Relaxed point defects in RbHf2N3 (P-3m1)

Each is one defect in a periodic cell, named by the atoms that it adds and removes. Nearby atoms may have rearranged, and its site needn't be the most stable one. Unless it was free, the lattice is the bulk crystal's, which may come from another functional.

One N vacancy (Hf24N35Rb12), relaxed in PBEsol:
71
Lattice="9.7597 5.6348 0 -19.5195 0 0 3.2532 5.6348 9.2673" pbc="T T T"
Rb -16.266 0 0
Rb -9.757 0.013 0.012
Rb -6.506 0 0
Rb -14.652 2.814 0.012
Rb -11.386 2.817 0
Rb -4.87 2.808 0.012
Rb -1.627 2.817 0
Rb -9.76 5.635 0.02
N -16.26 1.882 2.248
N -9.759 1.871 2.248
N -3.26 1.881 2.248
N -13.009 1.878 2.26
N -6.509 1.878 2.262
N -0.001 1.855 2.299
N -11.366 4.707 2.299
N -8.153 4.708 2.299
N -4.882 4.699 2.26
N -1.628 4.692 2.26
N 1.628 4.693 2.262
N 4.881 4.698 2.262
Hf -9.759 3.684 3.199
Hf 0 3.747 3.241
Hf -13.004 3.761 3.241
Hf -6.515 3.762 3.241
Hf -3.263 3.771 3.234
Hf 3.263 3.771 3.235
Hf -8.071 6.61 3.199
Hf -4.862 6.575 3.234
Hf -1.634 6.558 3.234
Hf 1.634 6.559 3.235
Hf 4.863 6.575 3.235
Hf 8.07 6.61 3.199
N -14.64 2.817 4.634
N -11.384 2.82 4.634
N -8.135 2.821 4.633
N -4.88 2.817 4.634
N -13.009 5.635 4.633
N -6.51 5.635 4.634
N -3.253 5.635 4.632
N 0 5.635 4.634
N 3.253 5.635 4.635
N -8.135 8.449 4.633
N 8.135 8.449 4.634
Hf -14.657 4.694 6.033
Hf -4.863 4.695 6.032
Hf -1.634 4.711 6.032
Hf 1.634 4.711 6.033
Hf -6.515 7.508 6.027
Hf -3.263 7.499 6.032
Hf 0 7.523 6.027
Hf 3.263 7.499 6.033
Hf 6.515 7.508 6.027
Hf -11.449 4.659 6.068
Hf -8.07 4.66 6.068
Hf -9.76 7.585 6.068
N -11.367 6.562 6.968
N -8.153 6.563 6.968
N -4.881 6.571 7.006
N -1.628 6.577 7.006
N 1.628 6.577 7.007
N 4.882 6.571 7.007
N -6.51 9.391 7.007
N -3.259 9.387 7.019
N 0.001 9.414 6.968
N 3.26 9.388 7.019
N 6.509 9.391 7.006
N 9.759 9.398 7.019
Rb -9.76 5.635 9.247
Rb -4.867 8.456 9.255
Rb 4.87 8.461 9.255
Rb 9.757 11.257 9.255
